Relaxed structures from a DFT study of Tl at the Σ9 (221)[1-10] symmetric tilt grain boundary in fcc Au

They can include metastable forms and reference structures, such as a clean host or a free molecule. Learned potentials proposed many of the starting structures, and made any amorphous part.

A slab (Au113Tl), relaxed in r2SCAN with the first 18 atoms held:
114
Lattice="8.7493 0 0 0 8.7493 0 0 0 38.35" pbc="T T F"
Au 0.727 2.721 17.349
Au 3.644 2.721 17.349
Au 6.56 2.721 17.349
Au 2.186 0.274 17.906
Au 5.102 0.274 17.906
Au 8.019 0.274 17.906
Au 0.727 6.65 18.566
Au 3.644 6.65 18.566
Au 6.56 6.65 18.566
Au 2.186 2.276 19.787
Au 5.102 2.276 19.787
Au 8.019 2.276 19.787
Au 0.727 4.649 20.447
Au 3.644 4.649 20.447
Au 6.56 4.649 20.447
Au 2.186 7.096 21.004
Au 5.102 7.096 21.004
Au 8.019 7.096 21.004
Au 0.695 6.416 6.5
Au 3.611 6.416 6.5
Au 6.528 6.415 6.499
Au 2.153 4.074 6.95
Au 5.069 4.075 6.955
Au 7.986 4.074 6.95
Au 0.695 1.788 7.596
Au 3.612 1.789 7.597
Au 6.529 1.789 7.599
Au 2.154 8.182 8.157
Au 5.07 8.182 8.157
Au 7.986 8.181 8.159
Au 0.695 5.664 9.168
Au 3.611 5.664 9.167
Au 6.527 5.665 9.167
Au 2.154 3.208 9.756
Au 5.071 3.208 9.757
Au 7.987 3.209 9.755
Au 0.699 0.76 10.355
Au 3.615 0.76 10.355
Au 6.531 0.759 10.357
Au 2.157 7.139 11.104
Au 5.072 7.139 11.104
Au 7.989 7.139 11.104
Au 0.706 4.649 11.823
Au 3.622 4.65 11.824
Au 6.538 4.65 11.824
Au 2.167 2.208 12.461
Au 5.083 2.208 12.461
Au 8 2.208 12.461
Au 0.709 8.536 13.152
Au 3.625 8.536 13.152
Au 6.542 8.535 13.153
Au 2.172 6.081 13.848
Au 5.089 6.082 13.848
Au 8.005 6.081 13.848
Au 0.717 3.668 14.569
Au 3.634 3.666 14.568
Au 6.551 3.667 14.569
Au 2.176 1.248 15.195
Au 5.092 1.248 15.194
Au 8.009 1.248 15.194
Au 0.72 7.526 15.86
Au 3.636 7.525 15.859
Au 6.553 7.525 15.86
Au 2.185 5.077 16.67
Au 5.1 5.077 16.67
Au 8.017 5.077 16.673
Au 0.725 0.703 21.677
Au 3.643 0.703 21.685
Au 6.56 0.703 21.684
Au 2.178 3.155 22.494
Au 5.095 3.154 22.491
Au 8.011 3.153 22.494
Au 0.718 5.627 23.156
Au 3.635 5.629 23.164
Au 6.552 5.63 23.164
Au 2.174 8.045 23.783
Au 5.093 8.043 23.788
Au 8.012 8.044 23.787
Au 0.715 1.712 24.504
Au 3.633 1.711 24.505
Au 6.547 1.711 24.504
Au 2.167 4.171 25.199
Au 5.085 4.168 25.195
Au 8.004 4.171 25.198
Au 0.711 6.595 25.904
Au 3.622 6.593 25.905
Au 6.548 6.593 25.902
Au 2.163 0.281 26.53
Au 5.085 0.277 26.532
Au 8.005 0.283 26.531
Au 0.703 2.772 27.247
Au 3.615 2.776 27.242
Au 6.538 2.775 27.241
Au 2.15 5.145 27.996
Au 5.08 5.149 27.987
Au 8.005 5.143 27.997
Au 3.602 7.595 28.608
Au 6.546 7.594 28.606
Au 0.699 7.629 28.664
Au 2.145 1.297 29.198
Au 5.073 1.292 29.173
Au 8 1.297 29.197
Au 0.701 3.792 30.211
Au 3.618 3.769 30.162
Au 6.533 3.768 30.165
Au 2.151 6.174 30.726
Au 7.997 6.174 30.724
Au 5.074 6.126 30.753
Au 3.621 8.442 31.372
Au 6.529 8.441 31.373
Au 2.136 2.014 31.873
Au 5.074 2.023 31.853
Au 8.016 2.012 31.871
Tl 0.701 8.198 32.419
